Relaxed surfaces of TeS (P3121)

Miller indices refer to the conventional cell with roughly a = 4.2 Å, c = 10.2 Å. A slab's termination, or an adsorbate's site, needn't be the most stable one. Unless it was free, the lattice is the bulk crystal's, which may come from another functional.

A (10-10) slab (12 S and 12 Te atoms), relaxed in r2SCAN+rVV10:
24
Lattice="4.3824 0 0 0 10.3203 0 0 0 27.7383" pbc="T T F"
Te 1.614 10.273 7.168
S 1.8 5.107 7.377
S 2.986 1.713 8.124
Te 3.364 6.829 8.096
S 1.78 8.553 8.88
Te 1.578 3.441 9.144
Te 3.79 0.001 10.919
S 3.973 5.156 11.277
S 0.814 1.725 11.951
Te 1.206 6.874 11.968
S 3.985 8.605 12.662
Te 3.786 3.436 13.013
Te 1.595 0.005 14.725
S 1.794 5.156 15.076
S 3.006 1.715 15.788
Te 3.397 6.887 15.771
S 1.782 8.604 16.461
Te 1.599 3.439 16.82
Te 3.769 -0.001 18.595
S 3.972 5.207 18.858
S 0.794 1.727 19.615
Te 1.173 6.931 19.643
S 3.991 8.653 20.361
Te 3.805 3.488 20.571

A (11-20) slab (15 S and 15 Te atoms), relaxed in r2SCAN+rVV10 with the first 12 atoms held:
30
Lattice="7.5905 0 0 0 10.3203 0 0 0 24.837" pbc="T T F"
S 3.795 8.6 10.73
Te 3.795 3.44 11.133
Te 6.544 0 11.512
Te 1.046 6.88 11.512
S 0.697 1.72 11.714
S 6.894 5.16 11.714
S 0 8.6 12.921
Te 0 3.44 13.325
Te 2.749 0 13.704
Te 4.842 6.88 13.704
S 4.492 1.72 13.905
S 3.098 5.16 13.905
Te 6.632 0.014 7.202
Te 0.958 6.866 7.202
S 0.699 1.754 7.357
S 6.891 5.126 7.357
S 0 8.6 8.632
Te 0 3.44 8.992
Te 2.806 0.012 9.301
Te 4.784 6.868 9.301
S 4.506 1.757 9.503
S 3.085 5.123 9.503
S 3.795 8.6 15.099
Te 3.795 3.44 15.478
Te 1.01 6.898 15.951
Te 6.58 10.303 15.951
S 0.745 1.698 16.069
S 6.846 5.183 16.069
S 0 8.6 17.343
Te 0 3.44 17.584

A (20-21) slab (36 S and 36 Te atoms), relaxed in r2SCAN+rVV10 with the first 30 atoms held:
72
Lattice="8.7648 0 0 2.1912 20.9866 0 0 0 25.5847" pbc="T T F"
S 0.805 0.319 10.926
S 5.187 0.319 10.926
S 3.98 3.828 10.863
S 8.362 3.828 10.863
S 6.171 17.796 10.989
S 10.554 17.796 10.989
Te 3.778 8.967 11.452
Te 8.161 8.967 11.452
Te 1.208 5.394 11.859
Te 5.591 5.394 11.859
Te 3.778 1.821 12.266
Te 8.161 1.821 12.266
S 3.98 13.979 12.729
S 8.362 13.979 12.729
S 5.187 10.469 12.792
S 9.57 10.469 12.792
S 3.98 6.96 12.856
S 8.362 6.96 12.856
Te 3.778 19.117 13.319
Te 8.161 19.117 13.319
Te 5.591 15.544 13.726
Te 9.973 15.544 13.726
Te 3.778 11.972 14.132
Te 8.161 11.972 14.132
S 1.789 3.142 14.595
S 6.171 3.142 14.595
S 3.98 17.11 14.722
S 8.362 17.11 14.722
S 5.187 20.619 14.659
S 9.57 20.619 14.659
S 2.116 4.43 6.93
S 6.303 4.494 7.095
S 8.559 1.645 7.462
Te 1.668 9.639 7.745
Te 6.036 9.626 7.785
Te 3.416 6.066 8.105
Te 7.855 6.106 8.053
Te 1.826 2.494 8.437
Te 6.508 2.505 8.444
S 1.798 14.645 8.932
S 6.191 14.649 8.935
S 3.023 11.186 9.038
S 7.409 11.194 9.028
S 1.782 7.637 9.116
S 6.267 7.626 9.147
Te 6.006 19.794 9.609
Te 10.448 19.786 9.556
Te 3.363 16.223 9.93
Te 7.757 16.227 9.932
Te 1.596 12.68 10.359
Te 5.988 12.685 10.36
Te 1.6 8.253 15.23
Te 5.982 8.257 15.221
Te 3.375 4.71 15.655
Te 7.745 4.715 15.653
Te 1.622 1.144 15.977
Te 6.066 1.152 16.027
S 6.267 13.314 16.437
S 3.026 9.753 16.547
S 1.784 13.302 16.467
S 6.179 6.293 16.65
S 7.404 9.745 16.555
S 1.812 6.288 16.655
Te 6.507 18.434 17.144
Te 10.588 18.443 17.147
Te 7.855 14.833 17.532
Te 3.416 14.872 17.483
Te 1.669 11.299 17.838
Te 6.034 11.314 17.799
S 8.559 19.293 18.125
S 6.304 16.445 18.492
S 2.115 16.508 18.656

A (10-11) slab (24 S and 24 Te atoms), relaxed in r2SCAN+rVV10 with the first 18 atoms held:
48
Lattice="8.7648 0 0 2.1912 10.996 0 0 0 28.5081" pbc="T T F"
Te 1.587 1.558 12.268
Te 5.97 1.558 12.268
Te 3.399 5.147 12.473
Te 7.782 5.147 12.473
Te 5.97 8.737 12.678
Te 10.352 8.737 12.678
S 1.789 6.521 13.721
S 6.171 6.521 13.721
S 2.996 9.99 14.254
S 7.378 9.99 14.254
S 3.98 2.464 14.787
S 8.362 2.464 14.787
Te 3.778 0.248 15.83
Te 8.161 0.248 15.83
Te 1.208 3.838 16.035
Te 5.591 3.838 16.035
Te 3.778 7.427 16.24
Te 8.161 7.427 16.24
S 1.987 2.258 7.528
S 4.304 5.079 7.459
S 8.478 5.114 7.595
Te 8.677 2.931 8.594
Te 3.986 2.956 8.686
Te 10.053 6.53 8.801
Te 5.594 6.515 8.88
Te 3.926 10.133 9.028
Te 8.219 10.044 9.14
S 8.473 7.839 10.139
S 3.953 7.927 10.087
S 7.395 0.33 10.681
S 3.051 0.363 10.671
S 6.177 3.754 11.217
S 1.709 3.786 11.307
S 8.28 5.198 17.199
S 3.984 5.231 17.288
S 9.638 8.615 17.83
S 5.193 8.66 17.838
S 1.786 1.131 18.387
S 6.26 1.077 18.396
Te 3.826 9.92 19.399
Te 8.321 9.865 19.45
Te 3.425 2.498 19.645
Te 7.841 2.432 19.69
Te 1.788 6.043 19.815
Te 6.476 6.032 19.91
S 6.296 3.855 20.926
S 2.103 3.921 21.047
S 8.547 6.734 20.965

A (01-11) slab (24 S and 24 Te atoms), relaxed in r2SCAN+rVV10 with the first 18 atoms held:
48
Lattice="8.7648 0 0 -2.1912 10.996 0 0 0 28.629" pbc="T T F"
Te 3.778 2.259 12.145
Te 8.161 2.259 12.145
S 0.805 4.234 12.533
S 5.187 4.234 12.533
Te -0.604 6.21 12.922
Te 3.778 6.21 12.922
S 1.789 8.532 14.254
S 6.171 8.532 14.254
Te -0.983 10.387 14.315
Te 3.399 10.387 14.315
S 3.98 1.246 14.375
S 8.362 1.246 14.375
Te 1.587 3.569 15.707
Te 5.97 3.569 15.707
S 2.996 5.544 16.096
S 7.378 5.544 16.096
Te 1.587 7.52 16.484
Te 5.97 7.52 16.484
S 5.576 5.508 6.929
S 1.807 5.689 7.054
Te 3.781 7.06 7.081
Te 1.566 0.837 8.633
Te 5.873 0.778 8.584
S 7.215 2.805 8.759
S 2.958 2.798 8.929
Te 5.858 4.732 9.259
Te 1.548 4.771 9.273
S -0.414 7.179 10.676
S 3.979 7.168 10.679
Te 1.203 9.016 10.722
Te 5.581 9.023 10.715
S 3.968 10.881 10.82
S -0.404 10.875 10.85
S -0.417 9.902 17.783
S 3.977 9.891 17.802
Te 3.384 0.763 17.912
Te 7.781 0.755 17.908
S 1.775 2.61 17.949
S 6.172 2.599 17.954
Te -0.643 5.015 19.36
Te 3.656 5.045 19.367
S 0.76 6.992 19.71
S 5.023 6.967 19.86
Te -0.642 8.947 20.001
Te 3.696 8.999 20.039
Te 1.586 2.72 21.547
S -0.388 4.091 21.576
S 3.379 4.274 21.7

A (20-21) slab (72 S and 72 Te atoms), relaxed in r2SCAN+rVV10 with the first 60 atoms held:
144
Lattice="8.7648 0 0 0 41.9731 0 0 0 25.5847" pbc="T T F"
S 0.805 0.319 10.926
S 5.187 0.319 10.926
S 3.98 3.828 10.863
S 8.362 3.828 10.863
S 2.996 21.306 10.926
S 7.378 21.306 10.926
S 1.789 24.815 10.863
S 6.171 24.815 10.863
S 1.789 17.796 10.989
S 6.171 17.796 10.989
S 3.98 38.783 10.989
S 8.362 38.783 10.989
Te 3.778 8.967 11.452
Te 8.161 8.967 11.452
Te 1.587 29.953 11.452
Te 5.97 29.953 11.452
Te 1.208 5.394 11.859
Te 5.591 5.394 11.859
Te 3.399 26.381 11.859
Te 7.782 26.381 11.859
Te 3.778 1.821 12.266
Te 8.161 1.821 12.266
Te 1.587 22.808 12.266
Te 5.97 22.808 12.266
S 3.98 13.979 12.729
S 8.362 13.979 12.729
S 1.789 34.965 12.729
S 6.171 34.965 12.729
S 0.805 10.469 12.792
S 5.187 10.469 12.792
S 2.996 31.456 12.792
S 7.378 31.456 12.792
S 3.98 6.96 12.856
S 8.362 6.96 12.856
S 1.789 27.946 12.856
S 6.171 27.946 12.856
Te 3.778 19.117 13.319
Te 8.161 19.117 13.319
Te 1.587 40.103 13.319
Te 5.97 40.103 13.319
Te 1.208 15.544 13.726
Te 5.591 15.544 13.726
Te 3.399 36.531 13.726
Te 7.782 36.531 13.726
Te 3.778 11.972 14.132
Te 8.161 11.972 14.132
Te 1.587 32.958 14.132
Te 5.97 32.958 14.132
S 1.789 3.142 14.595
S 6.171 3.142 14.595
S 3.98 24.129 14.595
S 8.362 24.129 14.595
S 3.98 17.11 14.722
S 8.362 17.11 14.722
S 0.805 20.619 14.659
S 5.187 20.619 14.659
S 1.789 38.096 14.722
S 6.171 38.096 14.722
S 2.996 41.606 14.659
S 7.378 41.606 14.659
S 1.402 4.69 6.668
S 6.38 4.554 6.808
S 4.182 25.493 7.015
Te 0.76 2.401 7.136
S 8.415 25.49 7.121
S 6.366 22.615 7.504
Te 5.888 9.686 7.736
S 1.118 22.183 7.678
Te 1.617 9.595 7.797
Te 3.812 30.645 7.759
Te 8.212 30.614 7.781
Te 7.678 6.27 7.925
Te 3.067 5.899 8.006
Te 6.938 2.589 8.094
Te 1.197 27.06 8.083
Te 5.603 27.134 8.109
Te 4.316 23.461 8.328
Te 8.384 23.542 8.709
S 1.767 14.65 8.919
S 6.225 14.667 8.909
S 3.991 35.643 8.927
S 8.376 35.64 8.924
S 5.962 7.65 9.049
S 2.984 11.169 9.046
S 7.318 11.162 9.022
S 0.817 32.179 9.034
S 5.184 32.179 9.04
S 3.944 28.644 9.133
S 1.739 7.579 9.186
S 8.399 28.626 9.168
Te 1.579 19.843 9.568
Te 6.062 19.779 9.552
Te 3.816 40.78 9.618
Te 8.211 40.788 9.603
Te 3.338 16.233 9.916
Te 7.777 16.235 9.944
Te 1.176 37.215 9.93
Te 5.562 37.213 9.928
Te 1.559 12.688 10.347
Te 5.954 12.714 10.337
Te 3.769 33.685 10.36
Te 8.158 33.681 10.354
Te 1.584 8.244 15.229
Te 5.961 8.24 15.226
Te 3.746 29.226 15.233
Te 8.151 29.223 15.253
Te 1.203 25.693 15.64
Te 3.371 4.711 15.657
Te 7.75 4.71 15.653
Te 5.531 25.688 15.669
Te 1.625 1.144 15.968
Te 6.019 1.137 15.981
Te 3.769 22.08 16.016
Te 8.254 22.148 16.034
S 1.821 13.297 16.416
S 8.311 34.346 16.4
S 3.007 9.746 16.549
S 7.377 9.745 16.544
S 6.139 13.28 16.453
S 0.806 30.764 16.536
S 3.771 34.276 16.534
S 5.117 30.756 16.566
S 1.801 6.284 16.659
S 6.184 6.283 16.66
S 3.952 27.264 16.663
S 8.424 27.269 16.679
Te 1.811 18.381 16.875
Te 6.506 18.464 17.256
Te 7.795 14.792 17.478
Te 3.387 14.862 17.5
Te 4.743 39.337 17.492
Te 0.875 36.026 17.579
Te 5.487 35.656 17.659
Te 1.638 11.309 17.804
Te 6.005 11.279 17.826
Te 8.193 32.329 17.787
S 3.308 19.742 17.907
Te 3.695 32.241 17.85
S 8.557 19.309 18.081
Te 7.331 39.524 18.447
S 1.844 16.434 18.464
S 6.37 16.432 18.57
S 4.187 37.371 18.777
S 7.974 37.236 18.916
